Relaxed structures: Fd-3m Si(100) on I41/amd Mg2NF(001)

5 cells of Si(100) on 4 of Mg2NF(001), with [031] along [100]; the film is strained by −3.2% and −3.2% in the plane and +2.8% along its normal. The learned potential PET-MAD placed the film on the substrate, for up to three pairs of terminations. DFT then relaxed up to 6 Å on each side of the interface, with the rest of the substrate held and the rest of the film rigid, and the same atoms of each slab alone.

The interface (F32H10Mg64N32Si85), relaxed in r2SCAN+rVV10:
223
Lattice="8.3123 0 0 0 8.3123 0 0 0 57.6" pbc="T T F"
Mg 2.074 2.078 6.935
Mg 6.23 2.078 6.935
Mg 2.074 6.234 6.935
Mg 6.23 6.234 6.935
F 4.154 2.078 6.996
F 8.31 2.078 6.996
F 4.154 6.234 6.996
F 8.31 6.234 6.996
N 2.074 0 7.265
N 6.23 0 7.265
N 2.074 4.156 7.265
N 6.23 4.156 7.265
Mg 4.153 4.154 7.523
Mg 8.309 4.154 7.523
Mg 4.153 8.31 7.523
Mg 8.309 8.31 7.523
Mg 2.076 -0.001 9.362
Mg 6.232 -0.001 9.362
Mg 2.076 4.155 9.362
Mg 6.232 4.155 9.362
N 4.155 0 9.738
N 8.311 0 9.738
N 4.155 4.156 9.738
N 8.311 4.156 9.738
F 2.077 2.076 9.795
F 6.233 2.076 9.795
F 2.077 6.233 9.795
F 6.233 6.233 9.795
Mg 4.154 2.077 10.127
Mg 8.31 2.077 10.127
Mg 4.154 6.234 10.127
Mg 8.31 6.234 10.127
Mg 0 0 11.869
Mg 4.156 0 11.869
Mg 0 4.156 11.869
Mg 4.156 4.156 11.869
F 2.078 0 12.238
F 6.234 0 12.238
N 0 2.078 12.238
N 4.156 2.078 12.238
F 2.078 4.156 12.238
F 6.234 4.156 12.238
N 0 6.234 12.238
N 4.156 6.234 12.238
Mg 2.078 2.078 12.607
Mg 6.234 2.078 12.607
Mg 2.078 6.234 12.607
Mg 6.234 6.234 12.607
Mg 0 2.078 14.366
Mg 4.156 2.078 14.366
Mg 0 6.234 14.366
Mg 4.156 6.234 14.366
F 0 0 14.735
F 4.156 0 14.735
N 2.078 2.078 14.735
N 6.234 2.078 14.735
F 0 4.156 14.735
F 4.156 4.156 14.735
N 2.078 6.234 14.735
N 6.234 6.234 14.735
Mg 2.078 0 15.103
Mg 6.234 0 15.103
Mg 2.078 4.156 15.103
Mg 6.234 4.156 15.103
Mg 2.078 2.078 16.862
Mg 6.234 2.078 16.862
Mg 2.078 6.234 16.862
Mg 6.234 6.234 16.862
N 2.078 0 17.231
N 6.234 0 17.231
F 0 2.078 17.231
F 4.156 2.078 17.231
N 2.078 4.156 17.231
N 6.234 4.156 17.231
F 0 6.234 17.231
F 4.156 6.234 17.231
Mg 0 0 17.6
Mg 4.156 0 17.6
Mg 0 4.156 17.6
Mg 4.156 4.156 17.6
Mg 2.078 0 19.359
Mg 6.234 0 19.359
Mg 2.078 4.156 19.359
Mg 6.234 4.156 19.359
N 0 0 19.728
N 4.156 0 19.728
F 2.078 2.078 19.728
F 6.234 2.078 19.728
N 0 4.156 19.728
N 4.156 4.156 19.728
F 2.078 6.234 19.728
F 6.234 6.234 19.728
Mg 0 2.078 20.096
Mg 4.156 2.078 20.096
Mg 0 6.234 20.096
Mg 4.156 6.234 20.096
Mg 4.144 0.001 21.904
Mg 4.181 4.162 21.924
Mg 8.28 4.15 21.887
Mg 0.005 8.31 21.913
F 6.235 8.305 22.023
F 2.072 8.31 22.073
N 0.04 2.101 22.222
N 4.1 2.101 22.193
F 6.232 4.156 22.193
N 0.043 6.2 22.209
N 4.112 6.222 22.22
Mg 2.071 2.059 22.418
Mg 2.08 6.257 22.426
Mg 6.231 2.03 22.521
Mg 6.229 6.272 22.541
F 2.047 4.159 22.696
F 3.801 0 24.114
F 0.36 8.304 24.107
Mg 8.228 1.994 24.446
Mg 4.201 2.052 24.354
F 4.088 4.221 24.389
Mg 8.268 6.247 24.368
Mg 4.227 6.315 24.449
N 6.191 2.011 24.561
N 6.273 6.264 24.603
F 0.037 4.084 24.659
Mg 6.195 4.127 24.908
Mg 2.087 4.158 24.869
Mg 2.078 0.009 25.113
N 2.216 2.116 25.114
N 1.958 6.204 25.119
Mg 6.235 0.006 25.392
Si 2.029 2.124 26.913
Si 2.118 6.24 26.924
Si 8.185 1.022 27.151
Si 4.241 7.395 27.19
Si 5.469 3.9 27.452
Si 2.115 4.186 28.176
Si 3.59 0.96 28.367
Si 0.589 7.499 28.359
Si 7.09 2.601 28.473
Si 5.477 5.923 28.482
Si 5.356 1.706 29.754
Si 0.461 3.493 29.763
Si 3.754 4.956 29.753
Si 7.186 6.737 29.776
Si 2.092 0.066 29.881
Si 6.269 0.063 31.157
Si 1.255 1.781 31.181
Si 4.604 3.361 31.192
Si 7.928 5.082 31.204
Si 2.952 6.677 31.176
Si 7.924 0.901 32.575
Si 2.937 2.563 32.575
Si 6.262 4.226 32.575
Si 1.274 5.888 32.575
Si 4.599 7.551 32.575
Si 3.768 0.901 33.971
Si 7.093 2.563 33.971
Si 2.106 4.226 33.971
Si 5.431 5.888 33.971
Si 0.443 7.551 33.971
Si 2.106 0.07 35.367
Si 5.431 1.732 35.367
Si 0.443 3.395 35.367
Si 3.768 5.057 35.367
Si 7.093 6.72 35.367
Si 6.262 0.07 36.764
Si 1.274 1.732 36.764
Si 4.599 3.395 36.764
Si 7.924 5.057 36.764
Si 2.937 6.72 36.764
Si 7.924 0.901 38.16
Si 2.937 2.563 38.16
Si 6.262 4.226 38.16
Si 1.274 5.888 38.16
Si 4.599 7.551 38.16
Si 3.768 0.901 39.556
Si 7.093 2.563 39.556
Si 2.106 4.226 39.556
Si 5.431 5.888 39.556
Si 0.443 7.551 39.556
Si 2.106 0.07 40.953
Si 5.431 1.732 40.953
Si 0.443 3.395 40.953
Si 3.768 5.057 40.953
Si 7.093 6.72 40.953
Si 6.262 0.07 42.349
Si 1.274 1.732 42.349
Si 4.599 3.395 42.349
Si 7.924 5.057 42.349
Si 2.937 6.72 42.349
Si 7.924 0.901 43.745
Si 2.937 2.563 43.745
Si 6.262 4.226 43.745
Si 1.274 5.888 43.745
Si 4.599 7.551 43.745
Si 3.772 0.902 45.137
Si 7.097 2.565 45.137
Si 2.11 4.227 45.137
Si 5.434 5.89 45.137
Si 0.447 7.552 45.137
Si 2.123 0.046 46.528
Si 5.448 1.709 46.528
Si 0.46 3.371 46.528
Si 3.785 5.034 46.528
Si 7.11 6.696 46.528
Si 6.28 0.043 47.917
Si 1.292 1.706 47.917
Si 4.617 3.368 47.917
Si 7.942 5.031 47.917
Si 2.955 6.693 47.917
Si 7.793 1.175 49.246
Si 2.806 2.838 49.246
Si 6.131 4.5 49.246
Si 1.144 6.162 49.246
Si 4.469 7.825 49.246
H 3.806 0.83 49.427
H 7.131 2.492 49.427
H 2.143 4.154 49.427
H 5.468 5.817 49.427
H 0.481 7.479 49.427
H 8.025 0.726 50.642
H 3.038 2.388 50.642
H 6.363 4.051 50.642
H 1.375 5.713 50.642
H 4.7 7.375 50.642

The strained slab of Fd-3m Si(100) alone (H10Si85), relaxed in r2SCAN+rVV10:
95
Lattice="8.3123 0 0 0 8.3123 0 0 0 38.4" pbc="T T F"
Si 6.86 4.588 7.348
Si 2.442 2.377 7.371
Si 1.583 6.04 7.495
Si 3.625 7.054 8.05
Si 0.469 1.395 8.118
Si 3.581 0.931 8.84
Si 7.035 2.75 8.821
Si 5.383 5.718 8.813
Si 2.075 4.188 8.871
Si 0.489 7.533 8.917
Si 5.383 1.714 10.157
Si 7.013 6.746 10.198
Si 0.405 3.485 10.32
Si 3.755 4.923 10.305
Si 2.076 0.054 10.42
Si 6.194 0.081 11.629
Si 1.204 1.768 11.703
Si 4.587 3.297 11.692
Si 7.826 5.115 11.679
Si 2.917 6.63 11.691
Si 7.87 0.886 13.069
Si 2.883 2.548 13.069
Si 6.208 4.211 13.069
Si 1.22 5.873 13.069
Si 4.545 7.536 13.069
Si 3.714 0.886 14.466
Si 7.039 2.548 14.466
Si 2.052 4.211 14.466
Si 5.377 5.873 14.466
Si 0.389 7.536 14.466
Si 2.052 0.055 15.862
Si 5.377 1.717 15.862
Si 0.389 3.38 15.862
Si 3.714 5.042 15.862
Si 7.039 6.705 15.862
Si 6.208 0.055 17.258
Si 1.22 1.717 17.258
Si 4.545 3.38 17.258
Si 7.87 5.042 17.258
Si 2.883 6.705 17.258
Si 7.87 0.886 18.655
Si 2.883 2.548 18.655
Si 6.208 4.211 18.655
Si 1.22 5.873 18.655
Si 4.545 7.536 18.655
Si 3.714 0.886 20.051
Si 7.039 2.548 20.051
Si 2.052 4.211 20.051
Si 5.377 5.873 20.051
Si 0.389 7.536 20.051
Si 2.052 0.055 21.447
Si 5.377 1.717 21.447
Si 0.389 3.38 21.447
Si 3.714 5.042 21.447
Si 7.039 6.705 21.447
Si 6.208 0.055 22.844
Si 1.22 1.717 22.844
Si 4.545 3.38 22.844
Si 7.87 5.042 22.844
Si 2.883 6.705 22.844
Si 7.87 0.886 24.24
Si 2.883 2.548 24.24
Si 6.208 4.211 24.24
Si 1.22 5.873 24.24
Si 4.545 7.536 24.24
Si 3.718 0.887 25.632
Si 7.043 2.55 25.632
Si 2.056 4.212 25.632
Si 5.381 5.875 25.632
Si 0.393 7.537 25.632
Si 2.069 0.031 27.023
Si 5.394 1.694 27.023
Si 0.406 3.356 27.023
Si 3.731 5.019 27.023
Si 7.056 6.681 27.023
Si 6.226 0.028 28.412
Si 1.239 1.691 28.412
Si 4.564 3.353 28.412
Si 7.888 5.016 28.412
Si 2.901 6.678 28.412
Si 7.74 1.16 29.741
Si 2.752 2.822 29.741
Si 6.077 4.485 29.741
Si 1.09 6.147 29.741
Si 4.415 7.81 29.741
H 3.752 0.814 29.922
H 7.077 2.477 29.922
H 2.089 4.139 29.922
H 5.414 5.802 29.922
H 0.427 7.464 29.922
H 7.971 0.71 31.137
H 2.984 2.373 31.137
H 6.309 4.035 31.137
H 1.321 5.698 31.137
H 4.646 7.36 31.137
